Relaxed structures from a DFT study of the Al-terminated θ-CuAl2(110) / about 5 Å of melt-quenched TaN / Al-terminated θ-CuAl2(110) junction

They can include metastable forms and reference structures, such as a clean host or a free molecule. Learned potentials proposed many of the starting structures, and made any amorphous part.

The stack (80 Al, 48 Cu, 17 N and 17 Ta atoms), relaxed in r2SCAN under constraints:
162
Lattice="9.5987 0 0 -4.7994 8.4873 0 0 0 40" pbc="T T F"
Al 2.4 2.892 6.5
Al 7.199 2.892 6.5
Al 0 7.136 6.5
Al 4.799 7.136 6.5
Cu 1.2 0.77 7.27
Cu 3.6 0.77 7.27
Cu 5.999 0.77 7.27
Cu 8.399 0.77 7.27
Cu -1.2 5.014 7.27
Cu 1.2 5.014 7.27
Cu 3.6 5.014 7.27
Cu 5.999 5.014 7.27
Al 0 2.892 8.041
Al 4.799 2.892 8.041
Al -2.4 7.136 8.041
Al 2.4 7.136 8.041
Al 0 0 9.392
Al 4.799 0 9.392
Al 2.4 1.541 9.392
Al 7.199 1.541 9.392
Al -2.4 4.244 9.392
Al 2.4 4.244 9.392
Al 0 5.784 9.392
Al 4.799 5.784 9.392
Al 0 2.892 10.744
Al 4.799 2.892 10.744
Al -2.4 7.136 10.744
Al 2.4 7.136 10.744
Cu 1.195 0.761 11.499
Cu 3.602 0.759 11.497
Cu 5.997 0.767 11.504
Cu 8.393 0.768 11.51
Cu -1.188 5.024 11.499
Cu 1.209 5.025 11.515
Cu 3.601 5.023 11.517
Cu 6 5.019 11.492
Al 2.397 2.884 12.279
Al 7.205 2.902 12.274
Al 4.799 7.138 12.331
Al 0.011 7.138 12.357
Al 7.202 0.026 13.617
Al -0.01 1.543 13.596
Al 4.769 1.51 13.606
Al 4.82 4.238 13.6
Al 0.017 4.26 13.614
Al -2.38 5.768 13.592
Al -2.388 8.484 13.598
Al 2.418 5.771 13.662
Al 2.438 2.866 14.952
Al 7.223 2.948 14.99
Al 4.77 7.109 15.044
Al 0.074 7.142 15.143
Cu 1.205 0.758 15.636
Cu 8.396 0.788 15.734
Cu 6.011 0.855 15.652
Cu 3.632 4.917 15.738
Cu -1.169 5.049 15.72
Cu 1.226 4.965 15.746
Cu 6.026 5.043 15.673
Cu 3.582 0.703 15.796
Al -0.028 2.91 16.485
Al 4.92 2.931 16.627
Al 2.459 7.029 16.624
Al -2.488 7.123 16.604
Ta 2.47 3.734 17.921
Ta -2.38 4.306 18.044
Ta 4.873 5.911 17.983
Ta -0.018 6.057 18.02
Ta 5.406 0.412 18.129
N 0.881 2.226 18.087
Ta 9.178 0.356 18.227
N 4.03 2.239 18.233
N -3.52 7.642 18.271
N 7.273 0.077 18.845
Ta 2.395 0.876 18.808
N 1.193 4.752 19.099
N -0.861 7.883 19.067
N 3.702 4.718 19.186
Ta -0.317 3.153 19.495
Ta 2.427 6.51 19.484
N 7.29 2.758 19.585
N -1.083 5.144 19.599
Ta 5.224 3.115 19.722
N 5.983 5.087 19.673
Ta -2.395 6.679 19.907
Ta 7.27 1.015 20.623
N 2.585 1.636 20.677
Ta 4.409 0.269 21.063
Ta 0.382 5.546 21.098
Ta 4.501 5.553 21.106
N 1.369 7.659 21.115
Ta 0.658 0.665 21.196
N 0.408 3.342 21.345
N 2.472 5.343 21.414
N -3.847 7.23 21.375
N 5.602 1.913 21.489
N -1.194 6.875 21.596
Ta 2.413 3.25 21.866
Al 5.005 3.16 22.79
Al 2.294 7.187 22.755
Al -2.533 7.245 22.9
Al -0.094 3.063 23.149
Cu 8.379 0.857 23.383
Cu 5.982 0.949 23.662
Cu 3.565 1.007 23.657
Cu 1.195 0.984 23.767
Cu 3.591 5.148 23.804
Cu -1.23 5.181 23.815
Cu 5.966 5.188 23.783
Cu 1.141 5.211 23.865
Al 4.684 7.313 24.408
Al 7.154 3.045 24.467
Al -0.007 7.362 24.454
Al 2.406 3.075 24.616
Al 7.217 0.239 25.743
Al 2.408 0.212 25.831
Al -0.017 1.675 25.822
Al 4.792 1.709 25.813
Al -0.013 4.404 25.926
Al 4.806 4.432 25.903
Al -2.414 6.005 25.856
Al 2.392 5.999 25.877
Al 7.206 3.081 27.144
Al 4.812 7.322 27.15
Al 0.001 7.336 27.175
Al 2.409 3.093 27.268
Cu 6.013 0.963 27.941
Cu 8.401 0.952 27.94
Cu 1.204 0.953 27.973
Cu 3.608 0.962 27.966
Cu -1.2 5.21 27.978
Cu 1.204 5.23 27.993
Cu 3.605 5.221 27.984
Cu 6.004 5.204 27.982
Al 0.005 3.085 28.734
Al 4.804 3.085 28.734
Al -2.395 7.329 28.734
Al 2.405 7.329 28.734
Al 0.005 0.193 30.085
Al 4.804 0.193 30.085
Al 2.405 1.733 30.085
Al 7.204 1.733 30.085
Al -2.395 4.436 30.085
Al 2.405 4.436 30.085
Al 0.005 5.977 30.085
Al 4.804 5.977 30.085
Al 0.005 3.085 31.437
Al 4.804 3.085 31.437
Al -2.395 7.329 31.437
Al 2.405 7.329 31.437
Cu 1.205 0.963 32.207
Cu 3.604 0.963 32.207
Cu 6.004 0.963 32.207
Cu 8.404 0.963 32.207
Cu -1.195 5.207 32.207
Cu 1.205 5.207 32.207
Cu 3.604 5.207 32.207
Cu 6.004 5.207 32.207
Al 2.405 3.085 32.977
Al 7.204 3.085 32.977
Al 0.005 7.329 32.977
Al 4.804 7.329 32.977

The stack (80 Al, 48 Cu, 17 N and 17 Ta atoms), relaxed in r2SCAN under constraints:
162
Lattice="9.5987 0 0 -4.7994 8.4873 0 0 0 40" pbc="T T F"
Al 2.4 2.892 6.5
Al 7.199 2.892 6.5
Al 0 7.136 6.5
Al 4.799 7.136 6.5
Cu 1.2 0.77 7.27
Cu 3.6 0.77 7.27
Cu 5.999 0.77 7.27
Cu 8.399 0.77 7.27
Cu -1.2 5.014 7.27
Cu 1.2 5.014 7.27
Cu 3.6 5.014 7.27
Cu 5.999 5.014 7.27
Al 0 2.892 8.041
Al 4.799 2.892 8.041
Al -2.4 7.136 8.041
Al 2.4 7.136 8.041
Al 0 0 9.392
Al 4.799 0 9.392
Al 2.4 1.541 9.392
Al 7.199 1.541 9.392
Al -2.4 4.244 9.392
Al 2.4 4.244 9.392
Al 0 5.784 9.392
Al 4.799 5.784 9.392
Al 0 2.892 10.744
Al 4.799 2.892 10.744
Al -2.4 7.136 10.744
Al 2.4 7.136 10.744
Cu 1.198 0.768 11.489
Cu 3.596 0.776 11.494
Cu 5.994 0.77 11.477
Cu 8.4 0.763 11.489
Cu -1.204 5.013 11.507
Cu 1.199 5.014 11.517
Cu 3.606 5.016 11.532
Cu 5.998 5.01 11.543
Al 2.394 2.899 12.304
Al 7.2 2.883 12.267
Al -0.014 7.135 12.277
Al 4.804 7.133 12.324
Al -0.009 1.517 13.596
Al 4.777 1.571 13.575
Al -0.003 4.241 13.625
Al -2.41 8.478 13.585
Al 2.415 8.475 13.555
Al 4.772 4.313 13.723
Al -2.398 5.739 13.669
Al 2.423 5.759 13.658
Al 2.391 2.895 14.999
Al 7.111 2.856 14.965
Al -0.043 7.097 14.97
Al 4.801 7.116 15.038
Cu 5.978 0.701 15.565
Cu 1.182 0.723 15.683
Cu 8.389 0.725 15.715
Cu 3.579 0.769 15.668
Cu -1.224 4.93 15.745
Cu 1.206 5.043 15.69
Cu 5.983 5.035 15.821
Cu 3.597 5.054 16.007
Al -0.054 2.818 16.408
Al -2.377 7.099 16.639
Al 4.658 2.862 16.695
Al 2.424 7.129 16.786
Ta 0.035 8.171 17.77
Ta 7.038 1.439 17.86
Ta 2.287 1.63 17.953
N 0.904 3.176 18.017
N 5.974 3.053 18.123
Ta 4.802 8.095 18.07
Ta -0.348 5.219 18.234
N 1.172 6.564 18.348
Ta 2.378 4.694 18.477
Ta 5.906 4.961 18.813
N 3.779 0.533 19.287
N 8.296 0.771 19.266
Ta -2.351 7.455 19.398
N 1.209 0.735 19.528
Ta 4.484 2.448 19.503
N -1.906 5.32 19.549
N 5.197 6.723 19.578
Ta -0.023 2.399 19.745
Ta 2.266 7.666 19.889
N 0.598 4.476 20.026
N 2.953 5.561 20.197
N 6.03 1.245 20.624
N 5.425 4.116 20.598
N -1.312 3.158 21.139
N 0.659 7.054 21.132
Ta -0.74 5.578 21.231
Ta 2.137 3.942 21.288
N 3.386 2.295 21.423
Ta 4.414 6.123 21.354
N -2.143 7.336 21.448
Ta 4.375 0.301 21.494
Ta 1.741 0.979 21.539
Ta 6.489 2.822 21.682
N 3.305 7.678 21.775
Al -0.284 2.696 22.711
Al 1.785 6.987 22.738
Al 4.133 2.684 23.231
Al -2.751 6.991 23.205
Cu 7.985 0.591 23.544
Cu 0.737 4.83 23.576
Cu 5.552 4.83 23.678
Cu 3.133 4.893 23.684
Cu 5.582 0.671 23.822
Cu -1.639 4.847 23.756
Cu 0.742 0.577 23.902
Cu 3.157 0.57 24.01
Al 1.858 2.762 24.546
Al -0.348 6.954 24.538
Al 6.849 2.72 24.551
Al 4.358 6.924 24.573
Al -0.432 4.077 25.831
Al 1.938 5.595 25.816
Al 1.979 8.325 25.849
Al -0.456 1.332 25.902
Al 4.327 4.115 25.861
Al -2.854 5.528 25.882
Al 4.396 1.392 25.973
Al -2.858 8.25 25.987
Al 1.958 2.705 27.234
Al 6.771 2.695 27.246
Al -0.427 6.946 27.233
Al 4.358 6.941 27.274
Cu 0.754 0.592 28.034
Cu 3.161 0.581 28.033
Cu 5.562 0.573 28.03
Cu 7.954 0.572 27.989
Cu -1.645 4.816 28.006
Cu 0.752 4.827 27.976
Cu 3.149 4.831 27.997
Cu 5.554 4.812 28.01
Al -0.446 2.701 28.772
Al 4.353 2.701 28.772
Al -2.846 6.945 28.772
Al 1.954 6.945 28.772
Al 1.954 1.35 30.124
Al 6.753 1.35 30.124
Al 1.954 4.053 30.124
Al 6.753 4.053 30.124
Al -0.446 5.593 30.124
Al 4.353 5.593 30.124
Al -0.446 8.296 30.124
Al 4.353 8.296 30.124
Al -0.446 2.701 31.475
Al 4.353 2.701 31.475
Al -2.846 6.945 31.475
Al 1.954 6.945 31.475
Cu 0.754 0.579 32.246
Cu 3.153 0.579 32.246
Cu 5.553 0.579 32.246
Cu 7.953 0.579 32.246
Cu -1.646 4.823 32.246
Cu 0.754 4.823 32.246
Cu 3.153 4.823 32.246
Cu 5.553 4.823 32.246
Al 1.954 2.701 33.016
Al 6.753 2.701 33.016
Al -0.446 6.945 33.016
Al 4.353 6.945 33.016

The stack (80 Al, 48 Cu, 17 N and 17 Ta atoms), relaxed in r2SCAN under constraints:
162
Lattice="9.5987 0 0 -4.7994 8.4873 0 0 0 40" pbc="T T F"
Al 2.4 2.892 6.5
Al 7.199 2.892 6.5
Al 0 7.136 6.5
Al 4.799 7.136 6.5
Cu 1.2 0.77 7.27
Cu 3.6 0.77 7.27
Cu 5.999 0.77 7.27
Cu 8.399 0.77 7.27
Cu -1.2 5.014 7.27
Cu 1.2 5.014 7.27
Cu 3.6 5.014 7.27
Cu 5.999 5.014 7.27
Al 0 2.892 8.041
Al 4.799 2.892 8.041
Al -2.4 7.136 8.041
Al 2.4 7.136 8.041
Al 0 0 9.392
Al 4.799 0 9.392
Al 2.4 1.541 9.392
Al 7.199 1.541 9.392
Al -2.4 4.244 9.392
Al 2.4 4.244 9.392
Al 0 5.784 9.392
Al 4.799 5.784 9.392
Al 0 2.892 10.744
Al 4.799 2.892 10.744
Al -2.4 7.136 10.744
Al 2.4 7.136 10.744
Cu 1.199 0.767 11.502
Cu 3.6 0.753 11.49
Cu 6.006 0.769 11.497
Cu 8.399 0.782 11.524
Cu -1.199 5.016 11.523
Cu 1.195 5.014 11.511
Cu 3.599 5.016 11.482
Cu 6.007 5.024 11.508
Al 2.401 2.888 12.243
Al 7.193 2.903 12.31
Al 0.009 7.14 12.317
Al 4.798 7.133 12.286
Al 7.2 0.017 13.641
Al 0.012 1.536 13.621
Al 4.804 1.524 13.583
Al 4.837 4.243 13.577
Al 2.373 5.79 13.588
Al -2.404 8.471 13.61
Al 0.002 4.303 13.667
Al -2.407 5.747 13.668
Al 2.426 2.896 14.894
Al 7.205 2.962 14.999
Al -0.048 7.177 15.04
Al 4.8 7.172 14.99
Cu 3.63 5.032 15.543
Cu 1.211 0.743 15.749
Cu 3.591 0.816 15.674
Cu 8.398 0.798 15.741
Cu 6.026 0.889 15.708
Cu 1.246 5.041 15.822
Cu -1.207 5.057 15.832
Cu 6.004 5.042 15.868
Al 0.01 2.842 16.391
Al 4.838 2.999 16.648
Al 2.228 7.305 16.641
Al -2.39 7.217 16.738
Ta 2.416 2.314 17.725
Ta 4.802 0.245 17.937
Ta 7.301 2.344 17.96
Ta 3.308 5.156 18.074
N 3.459 7.258 18.097
Ta 0.089 0.24 18.201
Ta 0.342 5.561 18.233
N -3.62 6.983 18.242
N -1.017 7.091 18.386
N -1.167 4.024 18.686
Ta 6.571 5.028 18.736
N 1.782 4.019 18.813
N 3.372 1.223 19.223
N 6.202 0.996 19.258
Ta 4.802 2.759 19.5
Ta 0.228 2.858 19.662
N 4.65 4.8 19.684
Ta 2.251 7.556 19.655
Ta -2.387 7.814 19.693
N 0.909 0.832 20.071
N 0.9 6.115 20.37
N -2.324 5.782 20.51
Ta 2.71 4.845 20.809
N 3.67 6.831 21.013
Ta 6.782 1.581 21.159
Ta 2.749 1.698 21.234
N -1.064 2.403 21.363
N 1.47 3.277 21.404
Ta 5.364 5.778 21.402
Ta 9.243 0.113 21.514
N 4.854 2.126 21.477
Ta -0.674 6.362 21.543
N -1.448 8.145 21.58
N 4.046 4.619 22.431
Al 0.016 3.259 22.667
Al -2.777 7.725 23.02
Al 4.585 3.015 23.105
Al 1.976 7.64 23.065
Cu -1.635 5.432 23.804
Cu 0.751 5.469 23.791
Cu 0.869 1.218 23.861
Cu 8.067 1.194 23.86
Cu 3.148 5.499 23.927
Cu 5.61 5.451 24.045
Cu 5.702 1.12 24.051
Cu 3.225 1.278 24.084
Al 4.395 7.6 24.597
Al 6.883 3.302 24.654
Al -0.43 7.553 24.658
Al 1.935 3.341 24.768
Al 2.022 0.4 26.04
Al -0.339 1.963 25.994
Al -0.402 4.69 25.981
Al 1.983 6.158 26
Al 6.912 0.397 26.061
Al 4.476 1.976 26.086
Al 4.4 4.675 26.054
Al -2.75 6.182 26.05
Al 4.443 7.556 27.337
Al 2.034 3.3 27.447
Al 6.834 3.288 27.354
Al -0.372 7.525 27.359
Cu 0.849 1.169 28.15
Cu 8.054 1.189 28.149
Cu 0.829 5.422 28.147
Cu 3.232 5.44 28.14
Cu 5.633 5.43 28.147
Cu 5.652 1.147 28.152
Cu 3.248 1.171 28.16
Cu -1.563 5.403 28.151
Al -0.356 3.294 28.912
Al 4.443 3.294 28.912
Al -2.756 7.537 28.912
Al 2.043 7.537 28.912
Al 4.443 0.402 30.264
Al 9.242 0.402 30.264
Al 2.043 1.942 30.264
Al 6.843 1.942 30.264
Al 2.043 4.645 30.264
Al 6.843 4.645 30.264
Al -0.356 6.186 30.264
Al 4.443 6.186 30.264
Al -0.356 3.294 31.615
Al 4.443 3.294 31.615
Al -2.756 7.537 31.615
Al 2.043 7.537 31.615
Cu 0.843 1.172 32.385
Cu 3.243 1.172 32.385
Cu 5.643 1.172 32.385
Cu 8.043 1.172 32.385
Cu -1.556 5.415 32.385
Cu 0.843 5.415 32.385
Cu 3.243 5.415 32.385
Cu 5.643 5.415 32.385
Al 2.043 3.294 33.156
Al 6.843 3.294 33.156
Al -0.356 7.537 33.156
Al 4.443 7.537 33.156

One of the parted halves (32 Al and 16 Cu atoms), relaxed in r2SCAN with the first 28 atoms held:
48
Lattice="9.5987 0 0 -4.7994 8.4873 0 0 0 40" pbc="T T F"
Al 2.4 2.892 6.5
Al 7.199 2.892 6.5
Al 0 7.136 6.5
Al 4.799 7.136 6.5
Cu 1.2 0.77 7.27
Cu 3.6 0.77 7.27
Cu 5.999 0.77 7.27
Cu 8.399 0.77 7.27
Cu -1.2 5.014 7.27
Cu 1.2 5.014 7.27
Cu 3.6 5.014 7.27
Cu 5.999 5.014 7.27
Al 0 2.892 8.041
Al 4.799 2.892 8.041
Al -2.4 7.136 8.041
Al 2.4 7.136 8.041
Al 0 0 9.392
Al 4.799 0 9.392
Al 2.4 1.541 9.392
Al 7.199 1.541 9.392
Al -2.4 4.244 9.392
Al 2.4 4.244 9.392
Al 0 5.784 9.392
Al 4.799 5.784 9.392
Al 0 2.892 10.744
Al 4.799 2.892 10.744
Al -2.4 7.136 10.744
Al 2.4 7.136 10.744
Cu 1.2 0.768 11.478
Cu 3.599 0.772 11.488
Cu 5.999 0.77 11.478
Cu 8.399 0.772 11.49
Cu -1.199 5.014 11.481
Cu 1.2 5.012 11.488
Cu 3.6 5.016 11.481
Cu 6 5.013 11.489
Al 2.399 2.892 12.312
Al 7.2 2.892 12.316
Al 0 7.134 12.317
Al 4.799 7.136 12.324
Al 2.391 0.014 13.613
Al 7.188 0.011 13.607
Al 0.009 1.523 13.612
Al 4.807 1.528 13.611
Al -0.005 4.25 13.612
Al 4.793 4.255 13.611
Al -2.39 5.772 13.611
Al 2.407 5.767 13.615

One of the parted halves (48 Al, 32 Cu, 17 N and 17 Ta atoms), relaxed in r2SCAN with the first 28 atoms held:
114
Lattice="9.5987 0 0 -4.7994 8.4873 0 0 0 40" pbc="T T F"
Al 0.005 3.085 28.734
Al 4.804 3.085 28.734
Al -2.395 7.329 28.734
Al 2.405 7.329 28.734
Al 0.005 0.193 30.085
Al 4.804 0.193 30.085
Al 2.405 1.733 30.085
Al 7.204 1.733 30.085
Al -2.395 4.436 30.085
Al 2.405 4.436 30.085
Al 0.005 5.977 30.085
Al 4.804 5.977 30.085
Al 0.005 3.085 31.437
Al 4.804 3.085 31.437
Al -2.395 7.329 31.437
Al 2.405 7.329 31.437
Cu 1.205 0.963 32.207
Cu 3.604 0.963 32.207
Cu 6.004 0.963 32.207
Cu 8.404 0.963 32.207
Cu -1.195 5.207 32.207
Cu 1.205 5.207 32.207
Cu 3.604 5.207 32.207
Cu 6.004 5.207 32.207
Al 2.405 3.085 32.977
Al 7.204 3.085 32.977
Al 0.005 7.329 32.977
Al 4.804 7.329 32.977
Al 2.457 2.891 15.049
Al 7.232 2.951 15.235
Al 4.69 7.104 15.23
Cu 1.186 0.742 15.428
Cu 5.988 0.9 15.531
Al 0.064 7.201 15.481
Cu 8.36 0.797 15.66
Cu 6.027 5.054 15.716
Cu 3.553 0.756 15.776
Cu 3.624 4.925 15.75
Cu 1.229 4.965 15.775
Cu -1.155 5.062 15.824
Al 0.032 2.865 16.39
Al 4.886 2.954 16.566
Al 2.464 7 16.628
Al -2.496 7.161 16.555
Ta 5.382 0.392 18.026
N 0.903 2.203 18.019
Ta 2.495 3.753 17.967
Ta 4.883 5.923 18.014
Ta 9.153 0.344 18.137
Ta -2.373 4.345 18.082
Ta -0.021 6.049 18.094
N 4.02 2.236 18.202
N -3.518 7.657 18.252
N 7.25 0.07 18.775
Ta 2.376 0.869 18.81
N 1.194 4.734 19.149
N -0.844 7.89 19.087
N 3.716 4.722 19.231
N 7.282 2.747 19.544
Ta -0.315 3.123 19.467
Ta 2.429 6.515 19.497
Ta 5.22 3.121 19.717
N -1.094 5.117 19.653
N 5.984 5.094 19.698
Ta -2.388 6.687 19.937
Ta 7.275 1.007 20.572
N 2.632 1.661 20.651
Ta 4.421 0.262 21.059
Ta 0.376 5.499 21.118
Ta 4.505 5.55 21.131
N 1.383 7.663 21.094
Ta 0.658 0.676 21.177
N 0.417 3.29 21.332
N -3.85 7.236 21.38
N 5.627 1.906 21.459
N 2.47 5.345 21.455
N -1.183 6.878 21.615
Ta 2.422 3.227 21.875
Al 2.29 7.179 22.741
Al 5.022 3.139 22.773
Al -2.536 7.249 22.904
Al -0.095 3.053 23.139
Cu 8.383 0.846 23.374
Cu 5.991 0.936 23.674
Cu 3.576 1.013 23.65
Cu 1.203 0.981 23.758
Cu 3.591 5.13 23.811
Cu -1.229 5.172 23.804
Cu 5.966 5.179 23.777
Cu 1.142 5.197 23.87
Al 4.681 7.304 24.4
Al 0 7.353 24.45
Al 7.157 3.036 24.465
Al 2.4 3.064 24.628
Al 7.223 0.233 25.749
Al 2.414 0.208 25.826
Al -0.011 1.669 25.817
Al 4.795 1.704 25.816
Al -2.411 6.002 25.849
Al -0.016 4.4 25.929
Al 4.811 4.428 25.904
Al 2.392 5.994 25.876
Al 7.206 3.08 27.145
Al 4.814 7.321 27.143
Al 0.001 7.335 27.172
Al 2.409 3.092 27.277
Cu 6.014 0.962 27.944
Cu 8.403 0.951 27.938
Cu 1.205 0.95 27.972
Cu 3.609 0.959 27.966
Cu -1.201 5.21 27.978
Cu 1.203 5.23 27.993
Cu 3.606 5.222 27.984
Cu 6.005 5.205 27.981

One of the parted halves (56 Al, 32 Cu, 17 N and 17 Ta atoms), relaxed in r2SCAN with the first 28 atoms held:
122
Lattice="9.5987 0 0 -4.7994 8.4873 0 0 0 40" pbc="T T F"
Al 2.4 2.892 6.5
Al 7.199 2.892 6.5
Al 0 7.136 6.5
Al 4.799 7.136 6.5
Cu 1.2 0.77 7.27
Cu 3.6 0.77 7.27
Cu 5.999 0.77 7.27
Cu 8.399 0.77 7.27
Cu -1.2 5.014 7.27
Cu 1.2 5.014 7.27
Cu 3.6 5.014 7.27
Cu 5.999 5.014 7.27
Al 0 2.892 8.041
Al 4.799 2.892 8.041
Al -2.4 7.136 8.041
Al 2.4 7.136 8.041
Al 0 0 9.392
Al 4.799 0 9.392
Al 2.4 1.541 9.392
Al 7.199 1.541 9.392
Al -2.4 4.244 9.392
Al 2.4 4.244 9.392
Al 0 5.784 9.392
Al 4.799 5.784 9.392
Al 0 2.892 10.744
Al 4.799 2.892 10.744
Al -2.4 7.136 10.744
Al 2.4 7.136 10.744
Cu 1.198 0.766 11.503
Cu 3.599 0.751 11.49
Cu 6.005 0.768 11.492
Cu 8.398 0.783 11.525
Cu -1.199 5.016 11.524
Cu 1.195 5.013 11.512
Cu 3.599 5.017 11.48
Cu 6.007 5.027 11.509
Al 2.401 2.887 12.241
Al 7.191 2.903 12.308
Al 0.009 7.139 12.313
Al 4.798 7.133 12.292
Al 7.201 0.015 13.636
Al 0.009 1.531 13.625
Al 4.798 1.528 13.574
Al 4.837 4.245 13.579
Al 2.374 5.79 13.588
Al -2.411 8.469 13.611
Al 0.003 4.301 13.668
Al -2.408 5.743 13.681
Al 2.418 2.9 14.887
Al 7.196 2.965 14.996
Al -0.065 7.168 15.038
Al 4.811 7.168 14.996
Cu 3.632 5.035 15.541
Cu 3.58 0.819 15.667
Cu 8.388 0.801 15.749
Cu 6.018 0.885 15.681
Cu 1.206 0.743 15.766
Cu -1.208 5.042 15.843
Cu 1.248 5.041 15.823
Cu 6.008 5.043 15.91
Al 0.014 2.84 16.369
Al 4.822 2.991 16.606
Al 2.226 7.296 16.603
Al -2.394 7.218 16.744
Ta 2.412 2.358 17.722
Ta 4.801 0.247 17.914
Ta 7.319 2.454 17.957
Ta 3.326 5.189 18.065
N 3.447 7.3 18.062
Ta 0.084 0.265 18.232
Ta 0.361 5.58 18.242
N -3.617 7.037 18.271
N -1.032 7.091 18.386
N -1.143 4.105 18.749
N 1.791 4.046 18.815
Ta 6.586 5.101 18.802
N 6.223 1.004 19.137
N 3.391 1.238 19.189
Ta 4.816 2.789 19.465
Ta 0.23 2.9 19.722
N 4.695 4.83 19.692
Ta 2.272 7.561 19.655
Ta -2.376 7.855 19.72
N 0.964 0.897 20.059
N 0.924 6.129 20.358
N -2.341 5.835 20.598
Ta 2.764 4.851 20.79
Ta 6.893 1.655 20.969
N 3.686 6.837 20.964
Ta 2.783 1.73 21.202
N 4.955 2.083 21.423
N 1.504 3.329 21.417
Ta 9.256 0.13 21.452
N -0.99 2.439 21.504
Ta 5.358 5.831 21.518
Ta -0.623 6.436 21.532
N -1.384 8.227 21.602
N 4.068 4.548 22.4
Al 0.083 3.493 22.693
Al 4.771 2.964 23.033
Al -2.713 7.848 22.976
Al 1.811 8.074 23.123
Cu 8.127 1.484 23.68
Cu 1.064 1.4 23.753
Cu -1.424 5.522 23.81
Cu 0.961 5.783 23.776
Cu 3.421 5.526 23.98
Al 4.406 7.812 24.199
Cu 5.874 5.722 24.305
Cu 3.349 1.481 24.483
Cu 5.748 1.44 24.742
Al 7.147 3.512 24.789
Al 2.016 3.6 24.761
Al -0.432 7.674 24.881
Al 4.578 3.483 25.703
Al -3.025 8.376 25.741
Al -0.033 2.221 25.798
Al 2.114 6.71 25.837
Al -0.056 4.929 26.023
Al 7.541 0.761 26.23
Al 4.61 6.117 26.426
Al -2.293 5.979 26.482

One of the parted halves (24 Al and 16 Cu atoms), relaxed in r2SCAN with the first 28 atoms held:
40
Lattice="9.5987 0 0 -4.7994 8.4873 0 0 0 40" pbc="T T F"
Al -0.356 3.294 28.912
Al 4.443 3.294 28.912
Al -2.756 7.537 28.912
Al 2.043 7.537 28.912
Al 4.443 0.402 30.264
Al 9.242 0.402 30.264
Al 2.043 1.942 30.264
Al 6.843 1.942 30.264
Al 2.043 4.645 30.264
Al 6.843 4.645 30.264
Al -0.356 6.186 30.264
Al 4.443 6.186 30.264
Al -0.356 3.294 31.615
Al 4.443 3.294 31.615
Al -2.756 7.537 31.615
Al 2.043 7.537 31.615
Cu 0.843 1.172 32.385
Cu 3.243 1.172 32.385
Cu 5.643 1.172 32.385
Cu 8.043 1.172 32.385
Cu -1.556 5.415 32.385
Cu 0.843 5.415 32.385
Cu 3.243 5.415 32.385
Cu 5.643 5.415 32.385
Al 2.043 3.294 33.156
Al 6.843 3.294 33.156
Al -0.356 7.537 33.156
Al 4.443 7.537 33.156
Al 2.044 3.294 27.652
Al 6.843 3.294 27.652
Al -0.356 7.537 27.652
Al 4.443 7.537 27.652
Cu 0.844 1.172 28.166
Cu 3.243 1.172 28.158
Cu 5.643 1.172 28.166
Cu 8.043 1.172 28.158
Cu -1.556 5.416 28.167
Cu 0.844 5.415 28.158
Cu 3.243 5.416 28.167
Cu 5.643 5.415 28.158

One of the parted halves (48 Al, 32 Cu, 17 N and 17 Ta atoms), relaxed in r2SCAN with the first 28 atoms held:
114
Lattice="9.5987 0 0 -4.7994 8.4873 0 0 0 40" pbc="T T F"
Al 2.4 2.892 6.5
Al 7.199 2.892 6.5
Al 0 7.136 6.5
Al 4.799 7.136 6.5
Cu 1.2 0.77 7.27
Cu 3.6 0.77 7.27
Cu 5.999 0.77 7.27
Cu 8.399 0.77 7.27
Cu -1.2 5.014 7.27
Cu 1.2 5.014 7.27
Cu 3.6 5.014 7.27
Cu 5.999 5.014 7.27
Al 0 2.892 8.041
Al 4.799 2.892 8.041
Al -2.4 7.136 8.041
Al 2.4 7.136 8.041
Al 0 0 9.392
Al 4.799 0 9.392
Al 2.4 1.541 9.392
Al 7.199 1.541 9.392
Al -2.4 4.244 9.392
Al 2.4 4.244 9.392
Al 0 5.784 9.392
Al 4.799 5.784 9.392
Al 0 2.892 10.744
Al 4.799 2.892 10.744
Al -2.4 7.136 10.744
Al 2.4 7.136 10.744
Cu 1.201 0.768 11.488
Cu 3.598 0.772 11.499
Cu 5.994 0.763 11.479
Cu 8.402 0.763 11.489
Cu -1.204 5.015 11.51
Cu 1.197 5.016 11.518
Cu 3.602 5.019 11.528
Cu 5.997 5.011 11.532
Al 2.397 2.899 12.3
Al 7.201 2.882 12.254
Al -0.014 7.132 12.305
Al 4.803 7.136 12.318
Al -0.007 1.522 13.596
Al 4.785 1.564 13.583
Al -0.012 4.239 13.631
Al -2.402 8.48 13.591
Al 2.414 8.481 13.563
Al 4.76 4.304 13.694
Al -2.396 5.738 13.659
Al 2.416 5.762 13.661
Al 7.122 2.848 14.943
Al 2.376 2.893 14.998
Al -0.039 7.096 15.009
Al 4.813 7.125 15.04
Cu 5.987 0.715 15.596
Cu 1.195 0.742 15.671
Cu 8.39 0.719 15.706
Cu 3.59 0.774 15.683
Cu 1.194 5.03 15.686
Cu -1.242 4.911 15.773
Cu 5.976 5.025 15.756
Cu 3.591 5.053 15.995
Al -0.109 2.78 16.522
Al -2.367 7.112 16.649
Al 4.709 2.869 16.67
Al 2.443 7.156 16.774
Ta 0.058 8.197 17.808
Ta 7.1 1.462 17.916
Ta 2.298 1.669 17.951
N 0.97 3.257 18.015
Ta 4.836 8.227 18.044
N 5.999 3.068 18.143
Ta -0.377 5.285 18.235
N 1.218 6.586 18.307
Ta 2.389 4.738 18.459
Ta 5.974 5.061 18.566
N 3.778 0.617 19.291
N 8.277 0.763 19.381
Ta -2.344 7.546 19.416
Ta 4.502 2.531 19.477
N 5.2 6.789 19.468
N 1.205 0.815 19.564
N -1.938 5.416 19.561
Ta -0.049 2.459 19.709
Ta 2.342 7.607 19.936
N 0.58 4.556 20.008
N 2.956 5.576 20.196
N 5.386 4.219 20.492
N 5.984 1.4 20.696
N -1.328 3.275 21.127
N 0.65 7.194 21.072
Ta -0.734 5.678 21.216
Ta 4.606 6.023 21.177
Ta 2.081 3.979 21.301
N 3.353 2.363 21.472
N -2.125 7.501 21.479
Ta 4.366 0.437 21.553
Ta 1.68 1.077 21.59
Ta 6.471 3.002 21.634
N 3.36 7.524 21.835
Al -0.355 2.882 22.74
Al 1.691 7.158 22.739
Al 4.11 2.835 23.315
Al -2.778 7.165 23.255
Cu 0.669 5.027 23.504
Cu 3.051 5.043 23.62
Cu 5.48 5.045 23.564
Al 4.165 7.308 23.649
Cu -1.705 4.998 23.748
Cu 7.866 1.042 23.763
Cu 0.657 0.829 23.925
Cu 5.504 0.833 23.877
Cu 3.081 0.744 24.159
Al 1.732 2.97 24.376
Al 6.614 3.006 24.522
Al -0.374 7.106 24.453
